Relaxed structures: P63/mmc TiSe(10-10) on I-42d AgAlSe2(110)

4 cells of TiSe(10-10) on 2 of AgAlSe2(110), with [1-210] along [1-11]; the film is strained by +0.9% and −1.2% in the plane and +0.5% along its normal. The learned potential PET-MAD placed the film on the substrate, for up to three pairs of terminations. DFT then relaxed up to 6 Å on each side of the interface, with the rest of the substrate held and the rest of the film rigid, and the same atoms of each slab alone.

The interface (18 Ag, 18 Al, 68 Se and 32 Ti atoms), relaxed in r2SCAN+rVV10:
136
Lattice="6.8866 0 0 -3.401 13.3466 0 0 0 43.2" pbc="T T F"
Se 0.319 2.667 6.734
Se -1.382 9.34 6.734
Se 2.602 5.794 7.406
Se 0.901 12.468 7.406
Ag 6.604 0.434 7.844
Ag 4.903 7.108 7.844
Al 2.09 3.531 7.883
Al 0.389 10.205 7.883
Ag -0.524 3.204 9.146
Ag -2.224 9.877 9.146
Se 3.681 2.456 9.272
Se 1.981 9.13 9.272
Al 3.422 0.069 9.392
Al 1.721 6.742 9.392
Se -0.511 5.883 9.616
Se -2.211 12.556 9.616
Se 2.892 5.981 11.361
Se 1.191 12.655 11.361
Ag 2.584 3.347 11.519
Al 5.172 6.665 11.522
Ag 0.884 10.02 11.519
Al 3.472 13.338 11.522
Se 0.114 2.384 11.636
Se -1.586 9.058 11.636
Se -0.722 5.718 13.469
Se -2.422 12.391 13.469
Ag 3.443 0 13.623
Al -0.85 3.337 13.623
Ag 1.743 6.673 13.623
Al -2.551 10.01 13.623
Se 3.761 2.624 13.777
Se 2.06 9.297 13.777
Se 0.318 2.624 15.582
Se -1.383 9.297 15.582
Ag 0 0 15.736
Al 2.593 3.337 15.736
Ag -1.7 6.673 15.736
Al 0.893 10.01 15.736
Se 2.722 5.718 15.89
Se 1.021 12.391 15.89
Se 3.572 2.381 17.695
Se 1.871 9.054 17.695
Al 3.443 0 17.849
Ag -0.85 3.337 17.849
Al 1.743 6.673 17.849
Ag -2.551 10.01 17.849
Se -0.533 5.961 18.003
Se -2.233 12.634 18.003
Se 2.968 5.893 19.724
Se 1.22 12.538 19.763
Al 6.857 0.044 19.918
Al -1.71 6.847 19.877
Ag 2.629 3.31 20.011
Ag 0.756 9.919 19.997
Se 0.156 2.452 20.206
Se -1.745 9.19 20.314
Se -0.879 5.781 21.827
Se 3.862 1.907 21.936
Se -2.575 12.452 21.897
Al 5.744 3.387 22.035
Se 2.027 8.551 21.978
Ag 1.781 5.355 22.06
Ag 0.144 11.918 22.222
Al 3.872 10.1 22.453
Ag 3.96 6.833 23.058
Ag 5.663 0.215 23.207
Al 0.824 9.12 23.971
Se -1.197 10.324 24.142
Al 3.669 2.652 24.172
Se 2.033 4.268 24.439
Se 5.724 3.777 24.494
Se 2.364 10.892 24.472
Se 0.497 0.742 25.343
Se 0.514 7.163 25.381
Se 3.852 0.662 25.539
Se 3.929 7.571 25.506
Ti 2.482 5.765 26.575
Ti 5.367 5.75 26.573
Ti -0.937 8.994 26.557
Ti 1.964 9.025 26.6
Ti -1.489 12.428 26.647
Ti 2.539 12.389 26.597
Ti 5.843 2.296 26.687
Ti 1.951 2.36 26.671
Se 0.49 10.899 27.432
Se 3.912 3.901 27.459
Se 0.452 4.208 27.496
Se 3.978 10.525 27.485
Se -1.213 7.363 28.53
Se 5.641 0.641 28.583
Se 2.193 0.709 28.572
Se 2.214 7.372 28.552
Ti 0.444 2.405 29.323
Ti 3.934 5.672 29.313
Ti 0.507 9.094 29.273
Ti -2.879 12.314 29.355
Ti 3.97 2.364 29.501
Ti 0.503 5.713 29.584
Ti 3.951 9.028 29.567
Ti 0.464 12.36 29.55
Se 2.215 4.019 30.48
Se 5.648 4.045 30.492
Se -1.207 10.674 30.498
Se 2.227 10.7 30.48
Se 0.478 0.697 31.528
Se 3.921 0.697 31.528
Se 0.499 7.371 31.528
Se 3.942 7.371 31.528
Ti 2.203 2.319 32.54
Ti 5.646 2.319 32.54
Ti -1.228 5.743 32.538
Ti 2.215 5.743 32.538
Ti -1.219 8.992 32.54
Ti 2.224 8.992 32.54
Ti -1.207 12.416 32.538
Ti 2.236 12.416 32.538
Se 0.486 4.033 33.333
Se 3.929 4.033 33.333
Se 0.507 10.706 33.333
Se 3.951 10.706 33.333
Se 2.201 0.696 34.663
Se 5.645 0.696 34.663
Se -1.221 7.369 34.663
Se 2.223 7.369 34.663
Ti 0.484 2.561 35.263
Ti 3.927 2.561 35.263
Ti 0.495 5.5 35.264
Ti 3.939 5.5 35.264
Ti 0.505 9.234 35.263
Ti 3.948 9.234 35.263
Ti -2.927 12.174 35.264
Ti 0.517 12.174 35.264
Se 2.212 4.031 36.543
Se 5.655 4.031 36.543
Se -1.21 10.704 36.543
Se 2.233 10.704 36.543

The strained slab of P63/mmc TiSe(10-10) alone (32 Se and 32 Ti atoms), relaxed in r2SCAN+rVV10:
64
Lattice="6.8866 0 0 -3.401 13.3466 0 0 0 25.6" pbc="T T F"
Se 0.439 0.674 7.281
Se 3.882 0.674 7.284
Se 0.46 7.345 7.283
Se 3.903 7.351 7.283
Ti 2.164 2.188 8.538
Ti 5.612 2.188 8.537
Ti -1.273 5.833 8.536
Ti 2.179 5.833 8.536
Ti -1.251 8.862 8.538
Ti 2.183 8.861 8.538
Ti -1.249 12.506 8.535
Ti 2.198 12.506 8.536
Se 0.449 4.013 9.103
Se 3.892 4.009 9.102
Se 0.47 10.687 9.102
Se 3.913 10.682 9.103
Se 2.161 0.672 10.44
Se 5.605 0.673 10.44
Se -1.261 7.346 10.44
Se 2.183 7.345 10.44
Ti 0.445 2.383 11.169
Ti 3.886 2.382 11.172
Ti 0.455 5.638 11.176
Ti 3.9 5.637 11.171
Ti 0.466 9.056 11.168
Ti 3.908 9.055 11.174
Ti -2.967 12.31 11.173
Ti 0.478 12.312 11.175
Se 2.172 4.01 12.243
Se 5.615 4.009 12.243
Se -1.25 10.683 12.243
Se 2.193 10.682 12.243
Se 0.439 0.675 13.306
Se 3.882 0.675 13.306
Se 0.46 7.348 13.306
Se 3.903 7.348 13.306
Ti 2.164 2.297 14.317
Ti 5.607 2.297 14.317
Ti -1.268 5.721 14.316
Ti 2.176 5.721 14.316
Ti -1.258 8.97 14.317
Ti 2.185 8.97 14.317
Ti -1.247 12.394 14.316
Ti 2.197 12.394 14.316
Se 0.447 4.011 15.111
Se 3.89 4.011 15.111
Se 0.468 10.684 15.111
Se 3.911 10.684 15.111
Se 2.162 0.673 16.441
Se 5.606 0.673 16.441
Se -1.26 7.347 16.441
Se 2.183 7.347 16.441
Ti 0.445 2.539 17.04
Ti 3.888 2.539 17.04
Ti 0.456 5.478 17.041
Ti 3.899 5.478 17.041
Ti 0.466 9.212 17.04
Ti 3.909 9.212 17.04
Ti -2.966 12.151 17.041
Ti 0.477 12.151 17.041
Se 2.172 4.008 18.321
Se 5.616 4.008 18.321
Se -1.25 10.682 18.321
Se 2.194 10.682 18.321
